Relaxed surfaces of NSc4C4Ti2Br (P-3m1)

Miller indices refer to the conventional cell with roughly a = 3.2 Å, c = 16.8 Å. A slab's termination, or an adsorbate's site, needn't be the most stable one. Unless it was free, the lattice is the bulk crystal's, which may come from another functional.

A (0001) slab (2 Br, 8 C, 2 N, 8 Sc and 4 Ti atoms), relaxed in r2SCAN:
24
Lattice="3.2584 0 0 0 5.6437 0 0 0 31.8067" pbc="T T F"
Br 0 0.084 7.584
Sc 1.629 4.748 9.641
Sc 0 1.839 9.7
C 0 3.754 10.691
C 1.629 0.949 10.762
Ti 0 0.005 12.13
Ti 1.629 2.828 12.104
C 0 1.881 13.191
C 1.629 4.703 13.179
Sc 1.629 0.946 14.629
Sc 0 3.759 14.628
N 1.629 2.824 15.901
N 0 5.642 15.906
Sc 0 1.875 17.178
Sc 1.629 4.706 17.178
C 1.629 0.941 18.616
C 0 3.762 18.627
Ti 1.629 2.817 19.677
Ti 0 5.638 19.702
C 0 1.873 21.044
C 1.629 4.711 21.116
Sc 1.629 0.982 22.107
Sc 0 3.718 22.166
Br 1.629 2.738 24.223

A (01-13) slab (5 Br, 20 C, 5 N, 20 Sc and 10 Ti atoms), relaxed in r2SCAN with the first 23 atoms held:
60
Lattice="3.2584 0 0 -1.6292 18.9077 0 0 0 27.8301" pbc="T T F"
Sc 1.629 1.562 11.662
C 0 3.273 11.857
Ti 1.629 4.648 12.22
C 0 6.316 12.437
Sc 1.629 12.5 12.496
Br 0 10.086 12.653
Sc 1.629 7.671 12.81
C 0 13.856 12.87
Ti 1.629 15.523 13.087
C 0 16.898 13.45
Sc 1.629 18.609 13.645
N 1.629 1.263 13.915
Sc 0 2.825 14.185
C 1.629 4.537 14.38
Ti 0 5.912 14.743
C 1.629 7.579 14.96
Sc 0 13.763 15.02
Br 1.629 11.349 15.177
Sc 0 8.935 15.334
C 1.629 15.119 15.393
Ti 0 16.786 15.61
C 1.629 18.161 15.973
Sc 1.629 0.965 16.168
Sc 1.629 10.509 7.008
C 0 11.63 7.667
Ti 1.629 13.24 8.329
C 0 14.492 8.505
Sc 1.629 16.253 8.748
N 0 17.685 8.982
Sc 0 0.395 9.221
Br 1.629 8.794 9.293
C 1.629 2.022 9.462
Ti 0 3.42 9.835
Sc 0 11.229 9.848
C 1.629 4.982 9.967
Sc 0 6.344 10.182
C 1.629 12.576 10.31
Ti 0 14.348 10.667
C 1.629 15.661 10.95
Sc 0 17.418 11.176
N -1.629 18.905 11.41
N 0 2.519 16.412
Sc 1.629 4.027 16.655
C 0 5.763 16.861
Ti 1.629 7.097 17.185
C 0 8.852 17.506
Sc 1.629 15.074 17.66
C 0 16.451 17.845
Sc 1.629 10.225 17.997
Ti 1.629 18.009 17.998
C 1.629 0.485 18.364
Br 0 12.661 18.39
Sc 0 2.152 18.608
N 1.629 3.722 18.831
Sc 0 5.211 19.082
C 1.629 6.917 19.285
Ti 0 8.238 19.513
C 1.629 9.762 20.093
Sc 0 10.956 20.894
Br 1.629 12.51 22.283

A (01-12) slab (4 Br, 16 C, 4 N, 16 Sc and 8 Ti atoms), relaxed in r2SCAN with the first 22 atoms held:
48
Lattice="3.2584 0 0 0 17.8238 0 0 0 27.9105" pbc="T T F"
C 1.629 15.543 11.693
C 0 6.104 11.869
Sc 0 17.21 12.129
Sc 1.629 7.393 12.431
N 1.629 0.894 12.617
Br 0 9.805 12.617
Sc 1.629 12.218 12.803
Sc 0 2.401 13.105
C 0 13.507 13.365
C 1.629 4.068 13.541
Ti 1.629 15.127 13.816
Ti 0 5.378 14.095
C 0 16.436 14.37
C 1.629 6.998 14.546
Sc 1.629 0.279 14.805
Sc 0 8.287 15.107
N 0 1.787 15.294
Br 1.629 10.699 15.294
Sc 0 13.111 15.48
Sc 1.629 3.295 15.782
C 1.629 14.4 16.041
C 0 4.962 16.217
Sc 1.629 11.005 7.146
C 0 12.083 7.879
Ti 1.629 13.548 8.764
Br 1.629 9.169 9.105
C 0 14.768 9.119
Sc 1.629 16.454 9.59
N 0 0.037 10.039
Sc 0 11.313 9.978
Sc 1.629 1.587 10.531
C 1.629 12.613 10.637
C 0 3.211 10.992
Ti 0 14.268 11.234
Ti 1.629 4.543 11.547
Ti 0 15.962 16.364
Ti 1.629 6.236 16.676
C 1.629 17.293 16.919
C 0 7.891 17.273
Sc 0 1.093 17.38
N 1.629 2.644 17.872
Sc 1.629 9.191 17.933
Sc 0 4.05 18.32
C 1.629 5.737 18.792
Br 0 11.335 18.806
Ti 0 6.956 19.146
C 1.629 8.422 20.031
Sc 0 9.499 20.764

A (11-21) slab (7 Br, 28 C, 7 N, 28 Sc and 14 Ti atoms), relaxed in r2SCAN with the first 31 atoms held:
84
Lattice="5.6437 0 0 2.8218 16.985 0 0 0 26.038" pbc="T T F"
C 7.525 13.81 11.03
Sc 3.762 15.247 11.168
N 5.644 16.516 11.29
Sc 4.703 0.801 11.413
C 0.941 2.237 11.551
Ti 2.822 3.299 11.653
C 4.703 4.686 11.787
Sc 6.584 5.727 11.887
Br 2.822 7.946 12.101
Sc 4.703 10.164 12.315
C 6.584 11.205 12.415
Ti 2.822 12.592 12.549
C 4.703 13.654 12.651
Sc 6.584 15.09 12.79
N 2.822 16.36 12.912
Sc 1.881 0.645 13.034
C 3.762 2.081 13.173
Ti 5.644 3.143 13.275
C 1.881 4.53 13.409
Sc 3.762 5.57 13.509
Br 5.644 7.789 13.723
Sc 1.881 10.008 13.937
C 3.762 11.048 14.037
Ti 5.644 12.436 14.171
C 7.525 13.497 14.273
Sc 3.762 14.934 14.411
N 5.644 16.204 14.534
Sc 4.703 0.488 14.656
C 0.941 1.925 14.795
Ti 2.822 2.987 14.897
C 4.703 4.374 15.031
Sc 2.472 12.092 6.82
C 4.402 11.787 7.292
Sc 6.035 4.699 7.698
C 7.657 13.939 7.819
Ti 5.758 13.016 8.063
Sc 3.868 15.479 8.087
Sc 4.597 1.12 8.333
C 4.15 4.913 8.339
Br 2.858 8.472 8.3
N 5.655 16.805 8.255
C 0.839 2.721 8.354
Ti 2.738 3.581 8.777
Sc 4.759 10.43 8.853
C 6.682 11.58 9.152
Ti 2.822 12.891 9.498
C 4.731 14.03 9.483
Sc 6.598 15.425 9.554
N 2.825 16.679 9.554
Sc 1.864 0.92 9.777
C 3.739 2.307 9.972
Sc 3.681 6.013 10.019
C 1.809 4.788 10.133
Ti 5.651 3.442 10.204
Br 5.68 8.123 10.227
Sc 1.92 10.24 10.541
C 3.798 11.335 10.723
Ti 5.653 12.7 11.017
Sc 0.944 5.453 15.243
Ti 2.812 12.293 15.616
Br 2.807 7.596 15.732
Sc 4.754 9.784 15.72
C 6.649 10.951 15.678
C 4.726 13.424 15.855
Sc 6.599 14.791 16.028
Sc 1.889 0.295 16.223
Ti 5.629 2.865 16.25
C 3.734 1.676 16.346
N 2.824 16.044 16.297
C 1.869 4.122 16.705
Sc 3.694 5.28 16.844
Ti 5.729 12.14 17.049
C 4.322 10.797 17.473
C 7.628 13.015 17.478
Sc 3.855 14.596 17.485
N 5.616 15.919 17.581
Sc 4.493 0.153 17.768
Ti 2.918 2.689 17.908
Br 5.662 6.915 17.853
Sc 2.457 11.055 18.155
C 0.865 2.07 18.272
C 5.2 2.317 18.566
Sc 6.239 4.288 18.67
Br 3.153 4.864 19.705
